Relaxed crystal structures

TmIn3 (Pm-3m), relaxed in PBE:
{"group": "Pm-3m", "cell": {"a": 4.623}, "sites": [["Tm", "1a", 0, 0, 0], ["In", "3c", 0, 0.5, 0.5]]}

TmAuIn (P-62m), relaxed in PBE:
{"group": "P-62m", "cell": {"a": 7.762, "c": 3.894}, "sites": [["Tm", "3g", 0.5981, 0, 0.5], ["In", "3f", 0.2647, 0, 0], ["Au", "2c", "1/3", "2/3", 0], ["Au", "1b", 0, 0, 0.5]]}

TmIn (Pm-3m), relaxed in PBE:
{"group": "Pm-3m", "cell": {"a": 3.721}, "sites": [["Tm", "1a", 0, 0, 0], ["In", "1b", 0.5, 0.5, 0.5]]}

TmPd4In3 (Im-3m), relaxed in PBE:
{"group": "Im-3m", "cell": {"a": 6.686}, "sites": [["Tm", "2a", 0, 0, 0], ["In", "6b", 0, 0.5, 0.5], ["Pd", "8c", 0.25, 0.25, 0.25]]}

PdIn (Pm-3m), relaxed in PBE:
{"group": "Pm-3m", "cell": {"a": 3.305}, "sites": [["Pd", "1a", 0, 0, 0], ["In", "1b", 0.5, 0.5, 0.5]]}

TmPd4In3 (P4/mmm), relaxed in PBE:
{"group": "P4/mmm", "cell": {"a": 4.711, "c": 6.715}, "sites": [["Tm", "1a", 0, 0, 0], ["In", "1c", 0.5, 0.5, 0], ["In", "1b", 0, 0, 0.5], ["In", "1d", 0.5, 0.5, 0.5], ["Pd", "4i", 0, 0.5, 0.2582]]}

TmPd2In (Fm-3m), relaxed in PBE:
{"group": "Fm-3m", "cell": {"a": 6.743}, "sites": [["Tm", "4a", 0, 0, 0], ["In", "4b", 0.5, 0.5, 0.5], ["Pd", "8c", 0.25, 0.25, 0.25]]}

TmCoIn5 (P4/mmm), relaxed in PBE:
{"group": "P4/mmm", "cell": {"a": 4.575, "c": 7.474}, "sites": [["Tm", "1a", 0, 0, 0], ["Co", "1b", 0, 0, 0.5], ["In", "1c", 0.5, 0.5, 0], ["In", "4i", 0, 0.5, 0.3054]]}

TmPd5In4 (R-3m), relaxed in PBE:
{"group": "R-3m", "cell": {"a": 4.723, "c": 28.707}, "sites": [["Tm", "3a", 0, 0, 0], ["In", "6c", 0, 0, 0.2008], ["In", "6c", 0, 0, 0.3995], ["Pd", "6c", 0, 0, 0.1026], ["Pd", "6c", 0, 0, 0.2983], ["Pd", "3b", 0, 0, 0.5]]}

TmAu3In2 (P-3m1), relaxed in PBE:
{"group": "P-3m1", "cell": {"a": 4.783, "c": 6.402}, "sites": [["Tm", "1a", 0, 0, 0], ["Au", "1b", 0, 0, 0.5], ["In", "2d", "1/3", "2/3", 0.3134], ["Au", "2d", "1/3", "2/3", 0.8044]]}

TmPtIn (P-62m), relaxed in PBE:
{"group": "P-62m", "cell": {"a": 7.645, "c": 3.815}, "sites": [["Tm", "3g", 0.5957, 0, 0.5], ["In", "3f", 0.263, 0, 0], ["Pt", "2c", "1/3", "2/3", 0], ["Pt", "1b", 0, 0, 0.5]]}

TmPtSn (P-62m), relaxed in PBE:
{"group": "P-62m", "cell": {"a": 7.482, "c": 3.98}, "sites": [["Tm", "3g", 0.5959, 0, 0.5], ["Sn", "3f", 0.2606, 0, 0], ["Pt", "2c", "1/3", "2/3", 0], ["Pt", "1b", 0, 0, 0.5]]}

TmPdIn (P-62m), relaxed in PBE:
{"group": "P-62m", "cell": {"a": 7.7, "c": 3.773}, "sites": [["Tm", "3g", 0.5945, 0, 0.5], ["In", "3f", 0.2629, 0, 0], ["Pd", "2c", "1/3", "2/3", 0], ["Pd", "1b", 0, 0, 0.5]]}

TmPd3In2 (P-3m1), relaxed in PBE:
{"group": "P-3m1", "cell": {"a": 4.743, "c": 5.778}, "sites": [["Tm", "1a", 0, 0, 0], ["Pd", "1b", 0, 0, 0.5], ["In", "2d", "1/3", "2/3", 0.3317], ["Pd", "2d", "1/3", "2/3", 0.8231]]}

TmPd5In3 (P3m1), relaxed in PBE:
{"group": "P3m1", "cell": {"a": 4.643, "c": 8.799}, "sites": [["Pd", "1a", 0, 0, 0.99], ["In", "1b", "1/3", "2/3", 0.0927], ["Pd", "1c", "2/3", "1/3", 0.192], ["Tm", "1a", 0, 0, 0.3121], ["Pd", "1b", "1/3", "2/3", 0.436], ["In", "1c", "2/3", "1/3", 0.5352], ["Pd", "1a", 0, 0, 0.6477], ["In", "1b", "1/3", "2/3", 0.7597], ["Pd", "1c", "2/3", "1/3", 0.8554]]}

TmPd4In3 (R-3m), relaxed in PBE:
{"group": "R-3m", "cell": {"a": 4.75, "c": 22.848}, "sites": [["Tm", "3a", 0, 0, 0], ["In", "6c", 0, 0, 0.2517], ["In", "3b", 0, 0, 0.5], ["Pd", "6c", 0, 0, 0.1272], ["Pd", "6c", 0, 0, 0.3778]]}
